Relaxed surfaces of Pt8Te (I4/mmm)

Miller indices refer to the conventional cell with roughly a = 8.6 Å, c = 4.0 Å. A slab's termination, or an adsorbate's site, needn't be the most stable one. Unless it was free, the lattice is the bulk crystal's, which may come from another functional.

A (112) slab (40 Pt and 5 Te atoms), relaxed in RPBE:
45
Lattice="6.4197 0 0 0 12.1893 0 0 0 24.4553" pbc="T T F"
Te 4.853 0 6.615
Te 4.675 6.095 7.956
Pt 4.399 2.05 8.157
Pt 4.399 10.139 8.157
Pt 0.099 0 8.599
Pt 6.277 4.113 8.684
Pt 6.277 8.076 8.684
Pt 1.809 2.136 9.133
Pt 1.646 6.095 9.106
Pt 1.809 10.053 9.133
Pt 3.654 4.218 9.632
Pt 3.654 7.971 9.632
Pt 3.718 0 9.793
Pt 5.807 2.08 10.474
Pt 5.807 10.11 10.474
Pt 1.314 0 11.012
Pt 1.238 4.216 11.033
Pt 1.238 7.974 11.033
Pt 3.188 2.173 11.562
Pt 3.343 6.095 11.602
Pt 3.188 10.016 11.562
Te 5.152 0 12.228
Pt 5.152 4.188 12.228
Pt 5.152 8.002 12.228
Pt 0.697 2.173 12.893
Pt 0.542 6.095 12.853
Pt 0.697 10.016 12.893
Pt 2.572 0 13.444
Pt 2.647 4.216 13.422
Pt 2.647 7.974 13.422
Pt 4.498 2.08 13.981
Pt 4.498 10.11 13.981
Pt 0.168 0 14.662
Pt 0.231 4.218 14.823
Pt 0.231 7.971 14.823
Pt 2.076 2.136 15.323
Pt 2.239 6.095 15.35
Pt 2.076 10.053 15.323
Pt 4.028 4.113 15.772
Pt 4.028 8.076 15.772
Pt 3.787 0 15.856
Pt 5.906 2.05 16.298
Pt 5.906 10.139 16.298
Te 5.63 6.095 16.499
Te 5.452 0 17.84

A (112) slab with H added as an adsorbate (1 H, 40 Pt and 5 Te atoms), relaxed in RPBE with the first 24 atoms held:
46
Lattice="6.4197 0 0 0 12.1893 0 0 0 24.4553" pbc="T T F"
Te 4.853 0 5.365
Te 4.675 6.095 6.706
Pt 4.399 2.05 6.907
Pt 4.399 10.139 6.907
Pt 0.099 0 7.349
Pt 6.277 4.113 7.434
Pt 6.277 8.076 7.434
Pt 1.809 2.136 7.883
Pt 1.646 6.095 7.856
Pt 1.809 10.053 7.883
Pt 3.654 4.218 8.382
Pt 3.654 7.971 8.382
Pt 3.718 0 8.543
Pt 5.807 2.08 9.224
Pt 5.807 10.11 9.224
Pt 1.314 0 9.762
Pt 1.238 4.216 9.783
Pt 1.238 7.974 9.783
Pt 3.188 2.173 10.312
Pt 3.188 10.016 10.312
Pt 3.343 6.095 10.352
Te 5.152 0 10.978
Pt 5.152 4.188 10.978
Pt 5.152 8.002 10.978
Pt 0.693 2.154 11.634
Pt 0.565 6.093 11.598
Pt 0.704 10.034 11.63
Pt 2.583 0.002 12.197
Pt 2.634 4.215 12.191
Pt 2.64 7.967 12.182
Pt 4.493 10.089 12.739
Pt 4.476 2.114 12.751
Pt 0.153 -0.001 13.404
Pt 0.169 4.169 13.518
Pt 0.2 8.012 13.526
Pt 2.045 2.106 14.079
Pt 2.072 10.051 14.073
Pt 2.094 6.096 14.185
Pt 4.009 8.031 14.522
Pt 3.982 4.101 14.606
Pt 3.777 12.181 14.613
Pt 5.877 2.037 15.068
Pt 5.896 10.142 15.054
Te 5.714 6.09 15.219
H 2.796 5.087 15.416
Te 5.434 12.18 16.609

A (112) slab with H added as an adsorbate (1 H, 40 Pt and 5 Te atoms), relaxed in RPBE with the first 24 atoms held:
46
Lattice="6.4197 0 0 0 12.1893 0 0 0 24.4553" pbc="T T F"
Te 4.853 0 5.365
Te 4.675 6.095 6.706
Pt 4.399 2.05 6.907
Pt 4.399 10.139 6.907
Pt 0.099 0 7.349
Pt 6.277 4.113 7.434
Pt 6.277 8.076 7.434
Pt 1.809 2.136 7.883
Pt 1.646 6.095 7.856
Pt 1.809 10.053 7.883
Pt 3.654 4.218 8.382
Pt 3.654 7.971 8.382
Pt 3.718 0 8.543
Pt 5.807 2.08 9.224
Pt 5.807 10.11 9.224
Pt 1.314 0 9.762
Pt 1.238 4.216 9.783
Pt 1.238 7.974 9.783
Pt 3.188 2.173 10.312
Pt 3.188 10.016 10.312
Pt 3.343 6.095 10.352
Te 5.152 0 10.978
Pt 5.152 4.188 10.978
Pt 5.152 8.002 10.978
Pt 0.701 2.189 11.647
Pt 0.542 6.093 11.608
Pt 0.698 10.003 11.633
Pt 2.567 0.019 12.198
Pt 2.66 4.212 12.178
Pt 2.653 7.974 12.173
Pt 4.505 10.115 12.724
Pt 4.535 2.097 12.774
Pt 0.144 0.055 13.405
Pt 0.24 4.216 13.58
Pt 0.24 7.976 13.574
Pt 2.102 2.136 14.081
Pt 2.239 6.101 14.1
Pt 2.075 10.078 14.057
Pt 4.033 4.124 14.525
Pt 4.029 8.09 14.519
Pt 3.822 0.001 14.579
Pt 5.936 10.166 15.031
Pt 5.956 2.091 15.19
Te 5.635 6.114 15.247
H 0.092 2.833 16.459
Te 5.409 12.155 16.622

A (112) slab with S added as an adsorbate (40 Pt, 1 S and 5 Te atoms), relaxed in RPBE with the first 24 atoms held:
46
Lattice="6.4197 0 0 0 12.1893 0 0 0 24.4553" pbc="T T F"
Te 4.853 0 5.365
Te 4.675 6.095 6.706
Pt 4.399 2.05 6.907
Pt 4.399 10.139 6.907
Pt 0.099 0 7.349
Pt 6.277 4.113 7.434
Pt 6.277 8.076 7.434
Pt 1.809 2.136 7.883
Pt 1.646 6.095 7.856
Pt 1.809 10.053 7.883
Pt 3.654 4.218 8.382
Pt 3.654 7.971 8.382
Pt 3.718 0 8.543
Pt 5.807 2.08 9.224
Pt 5.807 10.11 9.224
Pt 1.314 0 9.762
Pt 1.238 4.216 9.783
Pt 1.238 7.974 9.783
Pt 3.188 2.173 10.312
Pt 3.188 10.016 10.312
Pt 3.343 6.095 10.352
Te 5.152 0 10.978
Pt 5.152 4.188 10.978
Pt 5.152 8.002 10.978
Pt 0.691 2.186 11.639
Pt 0.552 6.102 11.609
Pt 0.7 10.047 11.633
Pt 2.66 7.993 12.135
Pt 2.618 4.24 12.192
Pt 2.553 12.169 12.223
Pt 4.461 2.096 12.726
Pt 4.475 10.095 12.739
Pt 0.118 0.034 13.405
Pt 0.178 8.041 13.55
Pt 0.191 4.241 13.58
Pt 2.016 2.137 14.079
Pt 2.172 6.107 14.143
Pt 2.023 10.168 14.144
Pt 3.751 0.069 14.649
Pt 3.923 4.067 14.571
Pt 4.07 8.027 14.624
Pt 5.853 2.082 15.062
Pt 5.775 10.221 15.09
Te 5.524 5.953 15.316
S 1.881 8.173 15.36
Te 5.401 0.079 16.65

A (112) slab with S added as an adsorbate (40 Pt, 1 S and 5 Te atoms), relaxed in RPBE with the first 24 atoms held:
46
Lattice="6.4197 0 0 0 12.1893 0 0 0 24.4553" pbc="T T F"
Te 4.853 0 5.365
Te 4.675 6.095 6.706
Pt 4.399 2.05 6.907
Pt 4.399 10.139 6.907
Pt 0.099 0 7.349
Pt 6.277 4.113 7.434
Pt 6.277 8.076 7.434
Pt 1.809 2.136 7.883
Pt 1.646 6.095 7.856
Pt 1.809 10.053 7.883
Pt 3.654 4.218 8.382
Pt 3.654 7.971 8.382
Pt 3.718 0 8.543
Pt 5.807 2.08 9.224
Pt 5.807 10.11 9.224
Pt 1.314 0 9.762
Pt 1.238 4.216 9.783
Pt 1.238 7.974 9.783
Pt 3.188 2.173 10.312
Pt 3.188 10.016 10.312
Pt 3.343 6.095 10.352
Te 5.152 0 10.978
Pt 5.152 4.188 10.978
Pt 5.152 8.002 10.978
Pt 0.674 2.177 11.633
Pt 0.547 6.111 11.621
Pt 0.724 10.02 11.643
Pt 2.617 4.209 12.157
Pt 2.659 7.979 12.17
Pt 2.55 12.176 12.203
Pt 4.456 2.091 12.724
Pt 4.549 10.115 12.735
Pt 0.116 12.17 13.417
Pt 0.129 4.251 13.571
Pt 0.162 7.993 13.588
Pt 1.965 2.15 14.059
Pt 2.169 6.057 14.066
Pt 2.178 10.202 14.11
Pt 3.778 0.124 14.604
Pt 3.897 4.036 14.552
Pt 3.948 8.04 14.553
Pt 5.861 2.07 15.065
Te 5.407 5.993 15.291
Pt 5.612 10.254 15.266
S 0.996 8.937 15.57
Te 5.23 0.182 16.742

A (112) slab with S added as an adsorbate (40 Pt, 1 S and 5 Te atoms), relaxed in RPBE with the first 24 atoms held:
46
Lattice="6.4197 0 0 0 12.1893 0 0 0 24.4553" pbc="T T F"
Te 4.853 0 5.365
Te 4.675 6.095 6.706
Pt 4.399 2.05 6.907
Pt 4.399 10.139 6.907
Pt 0.099 0 7.349
Pt 6.277 4.113 7.434
Pt 6.277 8.076 7.434
Pt 1.809 2.136 7.883
Pt 1.646 6.095 7.856
Pt 1.809 10.053 7.883
Pt 3.654 4.218 8.382
Pt 3.654 7.971 8.382
Pt 3.718 0 8.543
Pt 5.807 2.08 9.224
Pt 5.807 10.11 9.224
Pt 1.314 0 9.762
Pt 1.238 4.216 9.783
Pt 1.238 7.974 9.783
Pt 3.188 2.173 10.312
Pt 3.188 10.016 10.312
Pt 3.343 6.095 10.352
Te 5.152 0 10.978
Pt 5.152 4.188 10.978
Pt 5.152 8.002 10.978
Pt 0.601 6.112 11.601
Pt 0.719 9.987 11.587
Pt 0.792 2.18 11.667
Pt 2.677 0.168 12.223
Pt 2.599 4.132 12.184
Pt 2.631 8.027 12.218
Pt 4.449 10.182 12.757
Pt 4.79 2.136 12.992
Pt 4.499 6.041 12.994
Pt 0.198 12.081 13.268
Pt 0.123 4.212 13.568
Pt 0.169 8.124 13.557
Pt 2.05 10.16 14.064
Pt 2.061 6.157 14.251
Pt 3.531 3.876 14.643
Pt 3.766 0.211 14.705
Pt 3.94 8.212 14.661
Pt 0.537 1.964 14.857
Pt 5.853 10.195 15.108
Te 5.974 6.189 15.288
S 2.674 2.046 15.631
Te 5.765 0.189 16.425

A (112) slab (48 Pt and 6 Te atoms), relaxed in r2SCAN:
54
Lattice="6.334 0 0 0 12.0279 0 0 0 26.2005" pbc="T T F"
Te 4.85 0 6.597
Te 4.625 6.014 7.987
Pt 4.363 2.036 8.097
Pt 4.363 9.992 8.097
Pt 0.181 0 8.537
Pt 6.196 4.057 8.691
Pt 6.196 7.971 8.691
Pt 1.818 2.094 9.082
Pt 1.637 6.014 9.138
Pt 1.818 9.934 9.082
Pt 3.625 4.117 9.632
Pt 3.625 7.911 9.632
Pt 3.694 0 9.669
Pt 5.765 1.969 10.386
Pt 5.765 10.059 10.386
Pt 1.349 0 10.964
Pt 1.253 4.056 10.988
Pt 1.253 7.972 10.988
Pt 3.211 2.028 11.543
Pt 3.187 6.014 11.543
Pt 3.211 10 11.543
Pt 5.079 4.022 12.079
Pt 5.079 8.006 12.079
Te 4.983 0 12.286
Pt 0.625 6.014 12.714
Pt 0.668 2.026 12.802
Pt 0.668 10.002 12.802
Pt 2.547 3.988 13.398
Pt 2.547 8.04 13.398
Pt 2.589 0 13.486
Te 4.566 6.014 13.915
Pt 4.47 1.992 14.121
Pt 4.47 10.036 14.121
Pt 0.027 0 14.658
Pt 0.003 3.986 14.658
Pt 0.003 8.042 14.658
Pt 1.961 1.958 15.213
Pt 1.865 6.014 15.237
Pt 1.961 10.07 15.213
Pt 3.783 4.045 15.814
Pt 3.783 7.983 15.814
Pt 5.854 6.014 16.532
Pt 5.924 1.897 16.569
Pt 5.924 10.131 16.569
Pt 1.578 0 17.062
Pt 1.396 3.92 17.119
Pt 1.396 8.108 17.119
Pt 3.353 1.957 17.509
Pt 3.353 10.071 17.509
Pt 3.034 6.014 17.663
Pt 5.185 3.978 18.103
Pt 5.185 8.05 18.103
Te 4.923 0 18.213
Te 4.699 6.014 19.604

A (211) slab (64 Pt and 8 Te atoms), relaxed in r2SCAN:
72
Lattice="8.4696 0 0 2.7995 12.3548 0 0 0 25.283" pbc="T T F"
Te 7.027 4.978 7.419
Te 5.482 11.265 7.392
Pt 2.734 11.227 7.68
Pt 8.569 11.222 7.681
Pt 4.198 1.098 8.096
Pt 7.057 1.176 8.098
Pt 8.377 7.065 8.223
Pt 1.355 1.118 8.279
Pt 5.635 6.997 8.264
Pt 2.938 7.121 8.325
Pt 6.963 9.318 8.736
Pt 5.578 3.296 8.848
Pt 8.435 3.34 8.914
Pt 9.866 9.218 8.875
Pt 2.827 3.252 8.97
Pt 4.198 9.371 9.048
Pt 1.394 5.429 9.642
Pt 4.254 5.396 9.809
Pt 5.624 11.706 9.997
Te 8.489 11.847 10.202
Pt 2.847 11.83 10.302
Pt 7.021 1.77 10.794
Pt 5.644 7.811 10.808
Pt 8.348 7.829 10.752
Pt 4.198 1.7 10.892
Pt 1.428 1.814 10.918
Pt 2.802 7.774 10.926
Pt 5.656 3.939 11.636
Pt 8.394 3.965 11.629
Pt 9.822 10.019 11.709
Pt 7.007 10.11 11.732
Pt 2.821 3.984 11.762
Pt 4.261 10.028 11.814
Te 9.686 6.15 12.383
Pt 4.318 6.123 12.499
Pt 7.034 6.161 12.536
Pt 2.836 0.016 12.747
Pt 5.552 0.054 12.784
Te 0.184 0.027 12.9
Pt 7.048 2.193 13.521
Pt 8.408 8.504 13.469
Pt 4.213 2.238 13.647
Pt 5.662 8.423 13.551
Pt 2.847 8.513 13.574
Pt 1.475 2.213 13.654
Pt 8.442 4.363 14.365
Pt 5.671 4.477 14.391
Pt 9.867 10.758 14.357
Pt 2.848 4.407 14.489
Pt 4.321 10.703 14.531
Pt 7.025 10.721 14.475
Pt 9.822 6.702 14.981
Te 4.18 6.685 15.081
Pt 7.045 6.826 15.286
Pt 5.615 0.781 15.474
Pt 8.476 0.749 15.641
Pt 8.471 9.161 16.235
Pt 7.043 2.926 16.313
Pt 1.434 2.837 16.369
Pt 4.292 2.882 16.435
Pt 2.803 9.314 16.408
Pt 5.705 9.214 16.547
Pt 8.514 5.06 17.004
Pt 9.731 11.411 16.958
Pt 7.034 11.535 17.019
Pt 4.292 11.468 17.06
Pt 2.812 5.001 17.185
Pt 5.672 5.08 17.187
Pt 4.1 7.31 17.602
Pt 9.934 7.305 17.603
Te 2.842 1.2 17.864
Te 7.187 7.267 17.891

A (101) slab (24 Pt and 3 Te atoms), relaxed in r2SCAN:
27
Lattice="6.334 0 0 0.6239 6.3032 0 0 0 23.876" pbc="T T F"
Te 6.944 6.29 6.387
Pt 2.32 0.211 7.449
Pt 0.439 2.288 7.449
Pt 5.114 4.633 7.4
Pt 4.326 2.115 8.411
Pt 2.531 4.096 8.411
Pt 1.937 1.755 9.636
Pt 6.436 3.922 9.581
Pt 4.537 6.019 9.581
Pt 5.776 1.391 10.685
Pt 1.953 5.611 10.685
Pt 3.862 3.498 10.816
Pt 3.192 0.961 11.938
Pt 1.271 3.082 11.938
Te 5.71 5.173 11.938
Pt 0.6 0.544 13.06
Pt 5.02 2.652 13.191
Pt 3.133 4.735 13.191
Pt 2.525 2.287 14.24
Pt 4.36 0.12 14.295
Pt 0.549 4.327 14.295
Pt 6.471 1.927 15.465
Pt 2.555 6.249 15.465
Pt 4.024 1.754 16.426
Pt 2.142 3.831 16.426
Pt 6.306 5.713 16.476
Te 4.477 4.055 17.489
